Relaxed structures from a DFT study of Cu(iPr-amd) adsorbed on Al-terminated θ-CuAl2(001) precovered with 6.6 CH3 per nm²

They can include metastable forms and reference structures, such as a clean host or a free molecule. Learned potentials proposed many of the starting structures, and made any amorphous part.

A slab (Al80C20Cu31H53N2), relaxed in rev-vdW-DF2 with the first 60 atoms held:
186
Lattice="13.5152 0 0 0 13.5152 0 0 0 25" pbc="T T F"
Al 2.275 0.068 6
Al 5.474 0.428 6
Al 13.447 2.275 6
Al 3.131 2.635 6
Al 7.681 2.771 6
Al 10.88 3.131 6
Al 5.338 4.978 6
Al 8.537 5.338 6
Al 13.087 5.474 6
Al 2.771 5.834 6
Al 10.744 7.681 6
Al 0.428 8.041 6
Al 4.978 8.177 6
Al 8.177 8.537 6
Al 2.635 10.384 6
Al 5.834 10.744 6
Al 10.384 10.88 6
Al 0.068 11.24 6
Al 8.041 13.087 6
Al 11.24 13.447 6
Cu 0 0 7.218
Cu 9.461 1.352 7.218
Cu 5.406 2.703 7.218
Cu 1.352 4.055 7.218
Cu 10.812 5.406 7.218
Cu 6.758 6.758 7.218
Cu 2.703 8.109 7.218
Cu 12.164 9.461 7.218
Cu 8.109 10.812 7.218
Cu 4.055 12.164 7.218
Al 3.987 0.924 8.435
Al 7.186 1.284 8.435
Al 11.736 1.419 8.435
Al 1.419 1.779 8.435
Al 9.393 3.627 8.435
Al 12.591 3.987 8.435
Al 3.627 4.122 8.435
Al 6.826 4.482 8.435
Al 1.284 6.33 8.435
Al 4.482 6.69 8.435
Al 9.033 6.826 8.435
Al 12.232 7.186 8.435
Al 6.69 9.033 8.435
Al 9.889 9.393 8.435
Al 0.924 9.529 8.435
Al 4.122 9.889 8.435
Al 12.096 11.736 8.435
Al 1.779 12.096 8.435
Al 6.33 12.232 8.435
Al 9.529 12.591 8.435
Cu 0 0 9.653
Cu 9.461 1.352 9.653
Cu 5.406 2.703 9.653
Cu 1.352 4.055 9.653
Cu 10.812 5.406 9.653
Cu 6.758 6.758 9.653
Cu 2.703 8.109 9.653
Cu 12.164 9.461 9.653
Cu 8.109 10.812 9.653
Cu 4.055 12.164 9.653
Al 5.499 0.402 10.738
Al 13.466 2.277 10.81
Al 10.898 3.13 10.768
Al 5.312 5.017 10.8
Al 10.691 7.674 10.827
Al 0.453 8.047 10.845
Al 2.618 10.359 10.78
Al 5.85 10.718 10.832
Al 0.044 11.254 10.805
Al 8.049 13.057 10.795
Al 11.226 13.366 10.825
Al 2.295 0.106 10.873
Al 3.113 2.614 10.867
Al 7.714 2.852 10.855
Al 13.097 5.453 10.863
Al 2.722 5.878 10.887
Al 4.981 8.132 10.886
Al 8.12 8.558 10.942
Al 10.351 10.864 10.879
Al 8.551 5.358 10.994
Cu 5.402 2.728 12.038
Cu 9.438 1.293 12.066
Cu 10.83 5.375 12.128
Cu 12.196 9.512 12.119
Cu 4.08 12.167 12.104
Cu 0.02 13.502 12.109
Cu 1.309 4.039 12.194
Cu 6.777 6.748 12.182
Cu 8.076 10.841 12.178
Cu 2.666 8.115 12.252
Al 7.04 1.101 12.875
Al 11.742 1.587 12.873
Al 3.668 4.332 12.92
Al 1.798 11.824 12.928
Al 12.484 7.097 12.976
Al 4.343 9.819 12.959
Al 9.879 9.267 13.066
Al 4.149 0.883 13.152
Al 9.697 3.472 13.311
Al 6.427 4.561 13.381
Al 9.043 6.665 13.419
Al 0.823 1.941 13.505
Al 12.611 4.235 13.523
Al 4.602 6.923 13.5
Al 6.942 8.965 13.522
Al 12.688 11.555 13.498
Al 6.159 12.012 13.528
Al 8.95 12.779 13.459
Al 1.582 6.222 13.594
Al 1.056 9.328 13.872
Cu 12.113 9.031 14.468
C 3.93 1.37 15.068
H 3.471 2.362 15.191
C 9.395 2.935 15.219
H 8.597 2.181 15.252
C 6.359 4.001 15.303
H 3.209 10.116 15.269
H 6.673 2.953 15.395
C 9.2 6.287 15.366
C 12.357 12.211 15.352
C 9.187 12.889 15.431
H 12.169 13.294 15.353
H 4.959 1.445 15.453
C 0.833 1.71 15.489
H 10.317 2.427 15.543
C 12.532 4.507 15.504
H 10.026 5.59 15.546
C 4.924 6.888 15.472
C 7.246 9.078 15.493
C 5.911 11.981 15.515
H 5.3 4.051 15.599
C 1.732 6.227 15.592
H 2.06 12.215 15.58
H 3.378 0.65 15.68
H 12.301 5.553 15.745
H 5.995 6.758 15.673
H 7.947 9.893 15.711
H 10.066 13.477 15.716
H 1.199 0.716 15.777
H 13.31 1.8 15.841
H 8.291 5.882 15.827
N 1.31 9.566 15.815
H 5.138 11.262 15.812
H 8.298 13.395 15.836
H 9.161 3.729 15.935
H 11.746 3.875 15.942
H 4.386 6.047 15.926
H 2.438 7 15.913
H 9.438 7.227 15.873
H 7.627 8.155 15.942
H 11.547 11.7 15.879
H 9.253 11.896 15.896
H 13.293 12.032 15.902
H 5.598 12.979 15.854
H 1.434 2.468 16.011
H 13.481 4.252 15.989
H 6.936 4.599 16.017
H 2.066 5.257 15.995
H 0.75 6.465 16.023
H 4.602 7.809 15.964
H 9.99 9.095 15.986
H 6.293 9.32 15.981
H 6.832 11.716 16.046
C 2.603 10.2 16.197
N 12.598 9.109 16.354
C 2.449 11.698 16.472
C 0.316 9.453 16.723
H 3.42 12.143 16.728
H 11.252 6.755 16.989
C 10.237 9.391 17.017
H 4.501 9.519 17.019
H 10.218 10.489 17.06
C 3.44 9.509 17.301
H 1.755 11.896 17.301
C 11.602 8.862 17.423
H 3.137 8.466 17.458
H 9.448 9.009 17.68
C 11.587 7.385 17.82
H 12.591 7.044 18.116
C 0.57 9.742 18.19
H 11.881 9.433 18.318
H 3.386 10.038 18.263
H 1.587 10.049 18.395
H 13.42 10.547 18.535
H 10.902 7.222 18.666
H 0.363 8.851 18.799

A slab (Al80C20Cu31H53N2), relaxed in rev-vdW-DF2 with the first 60 atoms held:
186
Lattice="13.5152 0 0 0 13.5152 0 0 0 25" pbc="T T F"
Al 2.275 0.068 6
Al 5.474 0.428 6
Al 13.447 2.275 6
Al 3.131 2.635 6
Al 7.681 2.771 6
Al 10.88 3.131 6
Al 5.338 4.978 6
Al 8.537 5.338 6
Al 13.087 5.474 6
Al 2.771 5.834 6
Al 10.744 7.681 6
Al 0.428 8.041 6
Al 4.978 8.177 6
Al 8.177 8.537 6
Al 2.635 10.384 6
Al 5.834 10.744 6
Al 10.384 10.88 6
Al 0.068 11.24 6
Al 8.041 13.087 6
Al 11.24 13.447 6
Cu 0 0 7.218
Cu 9.461 1.352 7.218
Cu 5.406 2.703 7.218
Cu 1.352 4.055 7.218
Cu 10.812 5.406 7.218
Cu 6.758 6.758 7.218
Cu 2.703 8.109 7.218
Cu 12.164 9.461 7.218
Cu 8.109 10.812 7.218
Cu 4.055 12.164 7.218
Al 3.987 0.924 8.435
Al 7.186 1.284 8.435
Al 11.736 1.419 8.435
Al 1.419 1.779 8.435
Al 9.393 3.627 8.435
Al 12.591 3.987 8.435
Al 3.627 4.122 8.435
Al 6.826 4.482 8.435
Al 1.284 6.33 8.435
Al 4.482 6.69 8.435
Al 9.033 6.826 8.435
Al 12.232 7.186 8.435
Al 6.69 9.033 8.435
Al 9.889 9.393 8.435
Al 0.924 9.529 8.435
Al 4.122 9.889 8.435
Al 12.096 11.736 8.435
Al 1.779 12.096 8.435
Al 6.33 12.232 8.435
Al 9.529 12.591 8.435
Cu 0 0 9.653
Cu 9.461 1.352 9.653
Cu 5.406 2.703 9.653
Cu 1.352 4.055 9.653
Cu 10.812 5.406 9.653
Cu 6.758 6.758 9.653
Cu 2.703 8.109 9.653
Cu 12.164 9.461 9.653
Cu 8.109 10.812 9.653
Cu 4.055 12.164 9.653
Al 5.274 5.027 10.712
Al 0.155 11.193 10.708
Al 5.483 0.394 10.812
Al 3.116 2.618 10.843
Al 7.72 2.803 10.822
Al 8.554 5.364 10.81
Al 13.081 5.481 10.775
Al 0.463 8.048 10.848
Al 10.376 10.864 10.808
Al 8.08 13.045 10.813
Al 11.232 13.416 10.777
Al 2.292 0.049 10.856
Al 13.39 2.307 10.929
Al 2.713 5.874 10.861
Al 10.695 7.68 10.861
Al 4.95 8.175 10.871
Al 8.206 8.554 10.871
Al 2.728 10.325 10.907
Al 5.846 10.774 10.876
Al 10.878 3.131 10.981
Cu 9.506 1.317 12.127
Cu 1.347 4.098 12.112
Cu 6.77 6.791 12.072
Cu 12.173 9.438 12.087
Cu 0.044 13.508 12.072
Cu 5.367 2.58 12.169
Cu 10.764 5.388 12.161
Cu 2.696 8.069 12.225
Cu 8.147 10.84 12.18
Cu 4.09 12.161 12.237
Al 7.219 0.97 12.919
Al 3.783 4.373 12.91
Al 6.836 4.439 12.897
Al 12.45 7.131 12.903
Al 6.493 9.096 12.946
Al 12.017 11.776 12.913
Al 1.575 1.721 13.021
Al 1.554 11.751 12.977
Al 11.7 1.105 13.279
Al 9.417 3.494 13.409
Al 12.762 4.504 13.433
Al 8.796 6.277 13.442
Al 10.093 9.868 13.409
Al 4.694 6.872 13.544
Al 3.869 9.863 13.523
Al 9.404 12.679 13.515
Al 1.611 6.209 13.564
Al 0.747 9.193 13.579
Al 6.304 11.851 13.662
Al 4.779 0.749 13.837
Cu 3.398 12.307 14.541
C 1.88 2.148 14.936
H 2.892 2.528 15.136
H 1.182 2.972 15.136
C 12.087 1.18 15.232
H 6.685 1.989 15.35
C 9.261 3.236 15.389
H 5.127 3.852 15.383
C 12.527 4.423 15.417
C 8.859 6.6 15.401
C 10.139 9.565 15.373
H 12.247 0.133 15.527
H 13.003 1.733 15.461
C 1.884 6.071 15.55
C 5.319 6.922 15.455
C 0.167 8.93 15.495
C 3.62 9.66 15.515
C 9.291 12.851 15.51
H 1.664 1.318 15.617
H 6.025 6.086 15.556
H 13.12 7.994 15.63
H 10.64 8.627 15.642
C 6.342 11.509 15.646
N 4.88 1.115 15.75
H 9.409 2.188 15.68
H 8.233 3.52 15.651
H 11.845 3.635 15.739
H 12.094 5.392 15.717
H 8.393 7.547 15.698
H 5.873 7.839 15.702
H 3.001 8.766 15.666
H 12.998 9.756 15.743
H 0.586 12.808 15.748
H 8.665 0.178 15.835
H 11.271 1.583 15.841
H 2.311 5.094 15.827
H 9.888 6.572 15.789
H 9.139 9.577 15.829
H 10.719 10.394 15.807
H 8.297 5.786 15.882
H 2.561 6.851 15.919
H 6.874 10.575 15.893
H 10.303 13.01 15.907
H 9.93 3.873 15.981
H 13.473 4.297 15.957
H 4.596 9.491 15.983
H 1.215 11.173 16.049
H 8.899 11.935 15.963
H 0.927 6.193 16.075
H 3.134 10.478 16.057
H 5.344 11.465 16.098
H 6.874 12.342 16.116
C 5.973 2.019 16.2
H 4.525 6.786 16.201
H 0.988 8.929 16.225
C 5.553 3.486 16.331
N 3.215 13.108 16.317
C 0.951 12.124 16.525
C 3.977 0.633 16.637
H 6.43 4.107 16.57
H 4.806 3.663 17.116
H 0.126 11.929 17.229
C 2.135 12.727 17.265
H 6.859 0.424 17.409
C 6.772 1.519 17.416
H 7.785 1.943 17.379
H 1.758 0.126 17.752
C 3.734 1.348 17.948
H 2.761 1.862 17.878
H 2.84 10.774 17.964
H 4.48 2.104 18.165
H 6.338 1.819 18.378
C 2.632 11.775 18.365
H 3.686 0.657 18.797
H 3.553 12.135 18.842
H 1.859 11.672 19.142

A slab (Al80C12Cu30H36), relaxed in rev-vdW-DF2 with the first 60 atoms held:
158
Lattice="13.5152 0 0 0 13.5152 0 0 0 25" pbc="T T F"
Al 2.275 0.068 6
Al 5.474 0.428 6
Al 13.447 2.275 6
Al 3.131 2.635 6
Al 7.681 2.771 6
Al 10.88 3.131 6
Al 5.338 4.978 6
Al 8.537 5.338 6
Al 13.087 5.474 6
Al 2.771 5.834 6
Al 10.744 7.681 6
Al 0.428 8.041 6
Al 4.978 8.177 6
Al 8.177 8.537 6
Al 2.635 10.384 6
Al 5.834 10.744 6
Al 10.384 10.88 6
Al 0.068 11.24 6
Al 8.041 13.087 6
Al 11.24 13.447 6
Cu 0 0 7.218
Cu 9.461 1.352 7.218
Cu 5.406 2.703 7.218
Cu 1.352 4.055 7.218
Cu 10.812 5.406 7.218
Cu 6.758 6.758 7.218
Cu 2.703 8.109 7.218
Cu 12.164 9.461 7.218
Cu 8.109 10.812 7.218
Cu 4.055 12.164 7.218
Al 3.987 0.924 8.435
Al 7.186 1.284 8.435
Al 11.736 1.419 8.435
Al 1.419 1.779 8.435
Al 9.393 3.627 8.435
Al 12.591 3.987 8.435
Al 3.627 4.122 8.435
Al 6.826 4.482 8.435
Al 1.284 6.33 8.435
Al 4.482 6.69 8.435
Al 9.033 6.826 8.435
Al 12.232 7.186 8.435
Al 6.69 9.033 8.435
Al 9.889 9.393 8.435
Al 0.924 9.529 8.435
Al 4.122 9.889 8.435
Al 12.096 11.736 8.435
Al 1.779 12.096 8.435
Al 6.33 12.232 8.435
Al 9.529 12.591 8.435
Cu 0 0 9.653
Cu 9.461 1.352 9.653
Cu 5.406 2.703 9.653
Cu 1.352 4.055 9.653
Cu 10.812 5.406 9.653
Cu 6.758 6.758 9.653
Cu 2.703 8.109 9.653
Cu 12.164 9.461 9.653
Cu 8.109 10.812 9.653
Cu 4.055 12.164 9.653
Al 0.413 7.925 10.694
Al 2.264 0.104 10.819
Al 7.67 2.762 10.818
Al 8.535 5.36 10.847
Al 10.646 7.677 10.791
Al 5.013 8.177 10.773
Al 2.62 10.399 10.841
Al 5.843 10.759 10.799
Al 10.341 10.931 10.814
Al 0.096 11.258 10.827
Al 11.235 13.48 10.818
Al 5.526 0.42 10.878
Al 3.127 2.694 10.92
Al 10.939 3.088 10.863
Al 5.363 4.967 10.867
Al 13.082 5.37 10.851
Al 2.761 5.791 10.872
Al 8.103 8.551 10.891
Al 13.482 2.267 11.015
Al 8.044 13.062 10.973
Cu 10.847 5.4 12.108
Cu 2.7 8.064 12.088
Cu 12.127 9.465 12.077
Cu 4.067 12.134 12.073
Cu 0.006 13.513 12.145
Cu 9.429 1.306 12.155
Cu 5.418 2.735 12.177
Cu 6.807 6.755 12.178
Cu 8.05 10.802 12.17
Cu 1.347 4.051 12.252
Al 9.222 3.735 12.937
Al 12.459 7.207 12.92
Al 0.906 9.489 12.932
Al 4.332 9.705 12.933
Al 3.818 0.942 12.963
Al 4.438 6.496 12.973
Al 9.839 9.22 12.993
Al 11.942 11.735 12.963
Al 1.881 12.246 13.295
Al 11.538 0.89 13.433
Al 1.254 1.759 13.523
Al 7.347 1.834 13.476
Al 12.786 4.601 13.537
Al 9.063 6.615 13.5
Al 6.101 11.701 13.458
Al 9.342 12.51 13.494
Al 3.55 3.873 13.562
Al 6.586 4.639 13.574
Al 1.581 6.358 13.568
Al 6.956 8.886 13.572
C 1.873 11.707 15.227
C 5.683 12.192 15.345
C 11.323 1.325 15.36
C 7.235 1.576 15.444
C 9.468 6.396 15.449
H 2.351 10.724 15.371
H 5.261 13.206 15.403
C 1.025 1.45 15.488
H 10.281 1.631 15.536
C 3.388 3.669 15.544
C 12.51 4.589 15.509
C 1.842 6.686 15.528
C 9.272 12.109 15.459
C 6.447 4.847 15.559
H 10.403 6.948 15.645
C 7.026 8.843 15.571
H 0.849 11.649 15.63
H 0.397 0.565 15.659
H 11.988 2.11 15.725
H 9.634 5.348 15.738
H 8.441 11.44 15.716
H 4.892 11.492 15.661
H 10.21 11.576 15.695
H 7.531 0.575 15.77
H 6.215 1.772 15.808
H 2.336 3.603 15.847
H 11.557 4.125 15.797
H 12.48 5.639 15.837
H 5.911 5.766 15.842
H 2.881 6.961 15.768
H 1.195 7.535 15.81
H 2.436 12.444 15.822
H 2.02 1.244 15.909
H 7.909 2.308 15.917
H 3.909 2.776 15.924
H 6.679 7.863 15.932
H 11.519 0.416 15.951
H 5.933 3.998 16.022
H 3.821 4.554 16.028
H 7.458 4.898 15.984
H 8.032 9.02 15.978
H 6.35 9.608 15.98
H 0.593 2.284 16.054
H 13.325 4.093 16.052
H 8.686 6.817 16.092
H 6.513 12.123 16.059
H 9.231 12.994 16.109
H 1.562 5.828 16.153
